Relaxed point defects in Sc4GePt3O14 (R-3m)

Each is one defect in a periodic cell, named by the atoms that it adds and removes. Nearby atoms may have rearranged, and its site needn't be the most stable one. Unless it was free, the lattice is the bulk crystal's, which may come from another functional.

One O vacancy (Ge6O83Pt18Sc24), relaxed in r2SCAN:
131
Lattice="3.4335 -9.9116 5.7625 -6.867 -7.9293 -5.7625 10.3004 -17.8409 0" pbc="T T T"
Sc -1.718 -16.847 -5.756
O 4.957 -28.835 -3.478
O 5.357 -22.917 -3.51
O 1.909 -17.014 -3.462
O -1.895 -16.935 -3.521
O 0.004 -13.68 -3.493
O -1.535 -11.004 -3.463
O -3.426 -7.739 -3.482
O 1.658 -22.749 -3.445
O 3.368 -19.797 -3.442
Pt 5.163 -24.794 -2.874
Pt 1.722 -24.713 -2.879
Sc 3.567 -21.882 -2.927
Pt 0.133 -21.585 -2.871
Pt 1.592 -19.063 -2.867
Pt 5.103 -18.871 -2.876
Sc 0.041 -15.905 -2.887
Pt 3.423 -15.88 -2.882
Pt -5.146 -12.88 -2.889
Pt -1.709 -12.896 -2.865
Pt 1.718 -12.885 -2.88
Sc -3.463 -9.907 -2.844
Pt 0.008 -9.906 -2.848
O -0.028 -18.084 -2.27
O -1.883 -14.778 -2.273
O 1.887 -14.773 -2.273
O -3.43 -12.098 -2.251
O 4.972 -26.662 -2.244
O 3.459 -23.997 -2.242
O 5.356 -20.735 -2.242
O -1.545 -8.821 -2.241
O 4.856 -30.564 -0.932
O 3.403 -28.065 -0.908
O 1.443 -24.569 -0.909
O 5.445 -24.611 -0.908
O 6.888 -22.135 -0.91
O 0.155 -21.976 -0.893
O 1.944 -18.882 -0.886
O -2.023 -18.669 -0.91
O 4.835 -18.697 -0.907
O 8.838 -18.648 -0.899
O -3.422 -16.195 -0.927
O 3.369 -16.246 -0.929
O -1.416 -12.739 -0.906
O 1.443 -12.723 -0.908
O 5.428 -12.721 -0.913
O -0.012 -10.239 -0.881
O -1.988 -6.761 -0.912
O 6.86 -27.763 -0.663
O 3.372 -21.766 -0.741
O 0.018 -15.89 -0.705
O 6.878 -15.853 -0.691
O 3.433 -9.905 -0.691
O 0.005 -3.948 -0.692
Sc 5.176 -32.707 -0.009
Sc 6.868 -29.755 0.015
Sc 8.58 -26.762 0.008
Sc 3.427 -23.776 0
Ge 6.867 -23.784 -0.002
Ge 0.019 -23.733 -0.016
Sc -1.715 -20.79 0.007
Sc 5.13 -20.807 0.004
Sc 8.574 -20.809 0
Sc -0.012 -17.871 0.005
Ge 3.406 -17.88 -0.009
Sc 6.844 -17.83 0.001
Ge 10.29 -17.831 0.003
Sc -1.695 -14.887 -0.043
Sc 1.737 -14.893 -0.015
Ge 0 -11.907 0.01
Sc 3.435 -11.897 -0.003
Sc 1.723 -8.908 0.016
Sc -0.002 -5.931 -0.013
Sc 5.158 -26.783 0.067
Sc 1.713 -20.814 0.142
Sc 5.203 -14.839 0.062
O 6.911 -31.747 0.635
O 3.443 -25.765 0.694
O 6.848 -19.814 0.694
O 3.454 -13.89 0.689
O -0.003 -7.918 0.688
O -0.036 -19.812 0.768
O 8.826 -28.958 0.92
O 4.835 -28.935 0.906
O 6.864 -25.441 0.911
O 1.447 -22.965 0.934
O 8.297 -22.955 0.912
O 5.421 -22.943 0.9
O 3.456 -19.499 0.946
O 10.285 -19.481 0.916
O 1.978 -17.066 0.895
O -1.993 -17.03 0.913
O 4.852 -17.006 0.896
O 8.882 -16.946 0.914
O 0.021 -13.562 0.908
O 6.869 -13.514 0.903
O 1.418 -11.065 0.916
O 5.41 -11.062 0.905
O 3.412 -7.573 0.894
O 2.027 -5.062 0.881
O 1.565 -14.979 2.246
O 8.38 -26.896 2.258
O 10.305 -23.581 2.25
O 4.981 -20.908 2.287
O 8.744 -20.902 2.272
O 6.878 -17.593 2.25
O 5.392 -14.953 2.295
O 3.407 -11.693 2.259
O 1.875 -9.016 2.265
Sc 10.281 -25.76 2.882
Pt 8.582 -22.797 2.881
Sc 6.862 -19.807 2.883
Pt 10.285 -19.803 2.886
Pt 1.725 -16.857 2.881
Pt 5.161 -16.826 2.872
Pt 0.03 -13.886 2.879
Sc 3.486 -13.882 2.878
Pt 1.695 -10.904 2.883
Pt 5.114 -10.887 2.878
Pt 3.431 -7.923 2.866
O 10.255 -27.963 3.481
O 8.407 -24.687 3.5
O 12.191 -24.676 3.493
O 6.868 -22.003 3.498
O 4.98 -18.714 3.516
O 8.744 -18.681 3.477
O 3.44 -16.047 3.491
O 1.552 -12.786 3.502
O 5.338 -12.748 3.492
O 5.455 -16.612 4.83
Ge 10.287 -21.797 5.744
